Relaxed structures: P4/nmm CaHCl(001) on P63mc ZnO(10-10)

6 cells of CaHCl(001) on 5 of ZnO(10-10), with [110] along [0001]; the film is strained by +0.0% and −3.4% in the plane and +2.9% along its normal. The learned potential PET-MAD placed the film on the substrate, for up to three pairs of terminations. DFT then relaxed up to 6 Å on each side of the interface, with the rest of the substrate held and the rest of the film rigid, and the same atoms of each slab alone.

The interface (36 Ca, 36 Cl, 36 H, 80 O and 80 Zn atoms), relaxed in r2SCAN+rVV10:
268
Lattice="0 5.2019 0 -16.1602 0 0 0 0 56" pbc="T T F"
O -14.547 3.217 7.053
O -11.315 3.217 7.053
O -8.083 3.217 7.053
O -4.851 3.217 7.053
O -1.619 3.217 7.053
Zn -14.551 5.027 7.376
Zn -11.319 5.027 7.376
Zn -8.087 5.027 7.376
Zn -4.855 5.027 7.376
Zn -1.623 5.027 7.376
Zn -12.931 2.608 7.854
Zn -9.699 2.608 7.854
Zn -6.467 2.608 7.854
Zn -3.235 2.608 7.854
Zn -0.003 2.608 7.854
O -12.935 0.644 7.981
O -9.703 0.644 7.981
O -6.471 0.644 7.981
O -3.239 0.644 7.981
O -0.007 0.644 7.981
O -12.929 3.235 9.811
O -9.697 3.235 9.811
O -6.465 3.235 9.811
O -3.233 3.235 9.811
O -0.001 3.235 9.811
Zn -12.93 5.194 9.884
Zn -9.698 5.194 9.884
Zn -6.465 5.194 9.884
Zn -3.233 5.194 9.884
Zn -0.002 5.194 9.884
Zn -14.545 2.624 10.728
Zn -11.313 2.624 10.728
Zn -8.081 2.624 10.728
Zn -4.849 2.624 10.728
Zn -1.617 2.624 10.728
O -14.545 0.644 10.76
O -11.313 0.644 10.76
O -8.081 0.644 10.76
O -4.849 0.644 10.76
O -1.617 0.644 10.76
Zn -14.544 0.002 12.614
Zn -11.312 0.002 12.614
Zn -8.08 0.002 12.614
Zn -4.848 0.002 12.614
Zn -1.616 0.002 12.614
O -14.544 3.228 12.614
O -11.312 3.228 12.614
O -8.08 3.228 12.614
O -4.848 3.228 12.614
O -1.616 3.228 12.614
O -12.928 0.627 13.547
O -9.696 0.627 13.547
O -6.464 0.627 13.547
O -3.232 0.627 13.547
O 0 0.627 13.547
Zn -12.928 2.603 13.547
Zn -9.696 2.603 13.547
Zn -6.464 2.603 13.547
Zn -3.232 2.603 13.547
Zn 0 2.603 13.547
Zn -12.928 0.002 15.413
Zn -9.696 0.002 15.413
Zn -6.464 0.002 15.413
Zn -3.232 0.002 15.413
Zn 0 0.002 15.413
O -12.928 3.228 15.413
O -9.696 3.228 15.413
O -6.464 3.228 15.413
O -3.232 3.228 15.413
O 0 3.228 15.413
O -14.544 0.627 16.346
O -11.312 0.627 16.346
O -8.08 0.627 16.346
O -4.848 0.627 16.346
O -1.616 0.627 16.346
Zn -14.544 2.603 16.346
Zn -11.312 2.603 16.346
Zn -8.08 2.603 16.346
Zn -4.848 2.603 16.346
Zn -1.616 2.603 16.346
Zn -14.544 0.002 18.212
Zn -11.312 0.002 18.212
Zn -8.08 0.002 18.212
Zn -4.848 0.002 18.212
Zn -1.616 0.002 18.212
O -14.544 3.228 18.212
O -11.312 3.228 18.212
O -8.08 3.228 18.212
O -4.848 3.228 18.212
O -1.616 3.228 18.212
O -12.928 0.627 19.145
O -9.696 0.627 19.145
O -6.464 0.627 19.145
O -3.232 0.627 19.145
O 0 0.627 19.145
Zn -12.928 2.603 19.145
Zn -9.696 2.603 19.145
Zn -6.464 2.603 19.145
Zn -3.232 2.603 19.145
Zn 0 2.603 19.145
Zn -12.928 0.002 21.011
Zn -9.696 0.002 21.011
Zn -6.464 0.002 21.011
Zn -3.232 0.002 21.011
Zn 0 0.002 21.011
O -12.928 3.228 21.011
O -9.696 3.228 21.011
O -6.464 3.228 21.011
O -3.232 3.228 21.011
O 0 3.228 21.011
O -14.544 0.627 21.944
O -11.312 0.627 21.944
O -8.08 0.627 21.944
O -4.848 0.627 21.944
O -1.616 0.627 21.944
Zn -14.544 2.603 21.944
Zn -11.312 2.603 21.944
Zn -8.08 2.603 21.944
Zn -4.848 2.603 21.944
Zn -1.616 2.603 21.944
Zn -14.555 0.019 23.831
Zn -11.274 0.013 23.818
Zn -8.119 0.014 23.82
Zn -4.824 0.018 23.828
Zn -1.621 0.012 23.812
O -14.554 3.237 23.811
O -11.27 3.238 23.804
O -8.123 3.237 23.806
O -4.824 3.237 23.81
O -1.621 3.239 23.797
Zn -12.901 2.587 24.635
Zn -6.481 2.587 24.618
O -12.906 0.631 24.688
O -6.476 0.633 24.672
O -0.021 0.626 24.744
Zn -3.209 2.584 24.711
Zn -0.022 2.585 24.686
O -9.698 0.621 24.815
O -3.211 0.624 24.769
Zn -9.699 2.587 24.774
O -12.884 3.24 26.526
O -6.488 3.242 26.504
Zn -12.883 0.004 26.605
Zn -6.49 0.001 26.582
O -3.186 3.224 26.625
O -0.047 3.23 26.593
Zn -3.187 0.001 26.714
Zn -0.046 0.002 26.683
O -9.701 3.213 26.702
Zn -9.703 0.001 26.772
Zn -14.531 2.464 27.058
Zn -4.864 2.455 27.094
O -14.529 0.642 27.311
Zn -8.039 2.442 27.299
O -4.869 0.631 27.351
Zn -11.346 2.442 27.368
Zn -1.606 2.43 27.415
O -8.04 0.595 27.523
O -11.345 0.583 27.585
O -1.606 0.562 27.666
Cl -12.191 2.947 29.86
Cl -6.883 2.937 29.853
Cl -1.462 2.963 29.895
Cl -9.544 0.319 30.143
Cl -14.931 0.308 30.154
Cl -4.138 0.31 30.15
Ca -1.462 0.339 31.038
Ca -12.21 0.332 31.064
Ca -6.861 0.329 31.072
Ca -14.92 2.927 31.213
Ca -9.535 2.929 31.207
Ca -4.157 2.926 31.208
H -13.538 1.641 32.449
H -0.144 1.642 32.45
H -10.912 1.64 32.461
H -8.162 1.638 32.462
H -5.534 1.638 32.451
H -2.772 1.642 32.451
H -13.536 4.212 32.452
H -10.913 4.216 32.463
H -8.161 4.217 32.464
H -5.536 4.213 32.453
H -2.771 4.214 32.456
H -0.146 4.214 32.455
Ca -14.925 0.325 33.74
Ca -4.147 0.325 33.744
Ca -9.538 0.326 33.757
Ca -12.228 2.928 33.814
Ca -6.845 2.927 33.814
Ca -1.458 2.929 33.809
Cl -12.23 0.326 34.87
Cl -6.843 0.326 34.87
Cl -1.457 0.326 34.87
Cl -14.924 2.927 34.87
Cl -9.537 2.927 34.87
Cl -4.15 2.927 34.87
Cl -14.921 0.328 37.001
Cl -9.535 0.328 37.001
Cl -4.148 0.328 37.001
Cl -12.228 2.929 37.001
Cl -6.841 2.929 37.001
Cl -1.454 2.929 37.001
Ca -12.231 0.327 38.099
Ca -6.844 0.327 38.099
Ca -1.457 0.327 38.099
Ca -14.924 2.928 38.099
Ca -9.537 2.928 38.099
Ca -4.151 2.928 38.099
H -13.579 1.626 39.44
H -10.883 1.625 39.44
H -8.192 1.626 39.44
H -5.496 1.625 39.44
H -2.805 1.626 39.44
H -0.109 1.625 39.44
H -13.576 4.226 39.44
H -10.885 4.227 39.44
H -8.189 4.226 39.44
H -5.498 4.227 39.44
H -2.802 4.226 39.44
H -0.112 4.227 39.44
Ca -14.925 0.326 40.78
Ca -9.538 0.326 40.78
Ca -4.151 0.326 40.78
Ca -12.231 2.927 40.78
Ca -6.845 2.927 40.78
Ca -1.458 2.927 40.78
Cl -12.23 0.326 41.878
Cl -6.843 0.326 41.878
Cl -1.457 0.326 41.878
Cl -14.924 2.927 41.878
Cl -9.537 2.927 41.878
Cl -4.15 2.927 41.878
Cl -14.921 0.328 44.01
Cl -9.535 0.328 44.01
Cl -4.148 0.328 44.01
Cl -12.228 2.929 44.01
Cl -6.841 2.929 44.01
Cl -1.454 2.929 44.01
Ca -12.239 0.329 45.106
Ca -6.852 0.329 45.106
Ca -1.465 0.329 45.106
Ca -14.932 2.929 45.106
Ca -9.545 2.929 45.106
Ca -4.159 2.929 45.106
H -13.581 1.628 46.441
H -10.89 1.626 46.441
H -8.194 1.628 46.441
H -5.503 1.626 46.441
H -2.808 1.628 46.441
H -0.117 1.626 46.441
H -13.584 4.227 46.441
H -10.888 4.229 46.441
H -8.197 4.227 46.441
H -5.501 4.229 46.441
H -2.81 4.227 46.441
H -0.114 4.229 46.441
Ca -14.927 0.328 47.764
Ca -9.54 0.328 47.764
Ca -4.154 0.328 47.764
Ca -12.234 2.929 47.764
Ca -6.847 2.929 47.764
Ca -1.46 2.929 47.764
Cl -12.233 0.329 48.946
Cl -6.846 0.329 48.946
Cl -1.459 0.329 48.946
Cl -14.926 2.93 48.946
Cl -9.539 2.93 48.946
Cl -4.152 2.93 48.946

The strained slab of P4/nmm CaHCl(001) alone (36 Ca, 36 Cl and 36 H atoms), relaxed in r2SCAN+rVV10:
108
Lattice="0 5.2019 0 -16.1602 0 0 0 0 33.6" pbc="T T F"
Cl -14.915 0.324 7.297
Cl -9.527 0.324 7.296
Cl -4.139 0.324 7.299
Cl -12.222 2.926 7.295
Cl -6.838 2.924 7.297
Cl -1.448 2.925 7.301
Ca -12.226 0.324 8.476
Ca -6.841 0.323 8.476
Ca -1.455 0.325 8.478
Ca -14.92 2.925 8.476
Ca -9.531 2.925 8.475
Ca -4.144 2.924 8.477
H -13.573 1.62 9.802
H -10.88 1.62 9.801
H -8.188 1.62 9.801
H -5.494 1.62 9.8
H -2.798 1.622 9.802
H -0.104 1.62 9.801
H -13.573 4.223 9.801
H -10.879 4.222 9.801
H -8.188 4.221 9.801
H -5.493 4.221 9.801
H -2.799 4.221 9.802
H -0.105 4.222 9.801
Ca -14.918 0.321 11.134
Ca -9.532 0.321 11.133
Ca -4.145 0.319 11.133
Ca -12.224 2.922 11.131
Ca -6.837 2.921 11.13
Ca -1.45 2.922 11.133
Cl -12.223 0.319 12.229
Cl -6.836 0.319 12.229
Cl -1.449 0.319 12.229
Cl -14.916 2.92 12.229
Cl -9.53 2.92 12.229
Cl -4.143 2.92 12.229
Cl -14.914 0.321 14.36
Cl -9.527 0.321 14.36
Cl -4.141 0.321 14.36
Cl -12.221 2.922 14.36
Cl -6.834 2.922 14.36
Cl -1.447 2.922 14.36
Ca -12.223 0.32 15.458
Ca -6.837 0.32 15.458
Ca -1.45 0.32 15.458
Ca -14.917 2.921 15.458
Ca -9.53 2.921 15.458
Ca -4.143 2.921 15.458
H -13.571 1.62 16.799
H -10.875 1.619 16.799
H -8.185 1.62 16.799
H -5.489 1.619 16.799
H -2.798 1.62 16.799
H -0.102 1.619 16.799
H -13.569 4.22 16.799
H -10.878 4.221 16.799
H -8.182 4.22 16.799
H -5.491 4.221 16.799
H -2.795 4.22 16.799
H -0.104 4.221 16.799
Ca -14.917 0.32 18.14
Ca -9.531 0.32 18.14
Ca -4.144 0.32 18.14
Ca -12.224 2.921 18.14
Ca -6.837 2.921 18.14
Ca -1.45 2.921 18.14
Cl -12.223 0.319 19.237
Cl -6.836 0.319 19.237
Cl -1.449 0.319 19.237
Cl -14.916 2.92 19.237
Cl -9.53 2.92 19.237
Cl -4.143 2.92 19.237
Cl -14.914 0.321 21.369
Cl -9.527 0.321 21.369
Cl -4.141 0.321 21.369
Cl -12.221 2.922 21.369
Cl -6.834 2.922 21.369
Cl -1.447 2.922 21.369
Ca -12.231 0.322 22.465
Ca -6.845 0.322 22.465
Ca -1.458 0.322 22.465
Ca -14.925 2.923 22.465
Ca -9.538 2.923 22.465
Ca -4.151 2.923 22.465
H -13.574 1.622 23.8
H -10.883 1.619 23.8
H -8.187 1.622 23.8
H -5.496 1.619 23.8
H -2.8 1.622 23.8
H -0.109 1.619 23.8
H -13.576 4.22 23.8
H -10.881 4.223 23.8
H -8.19 4.22 23.8
H -5.494 4.223 23.8
H -2.803 4.22 23.8
H -0.107 4.223 23.8
Ca -14.92 0.322 25.123
Ca -9.533 0.322 25.123
Ca -4.146 0.322 25.123
Ca -12.226 2.923 25.123
Ca -6.84 2.923 25.123
Ca -1.453 2.923 25.123
Cl -12.225 0.323 26.305
Cl -6.839 0.323 26.305
Cl -1.452 0.323 26.305
Cl -14.919 2.924 26.305
Cl -9.532 2.924 26.305
Cl -4.145 2.924 26.305
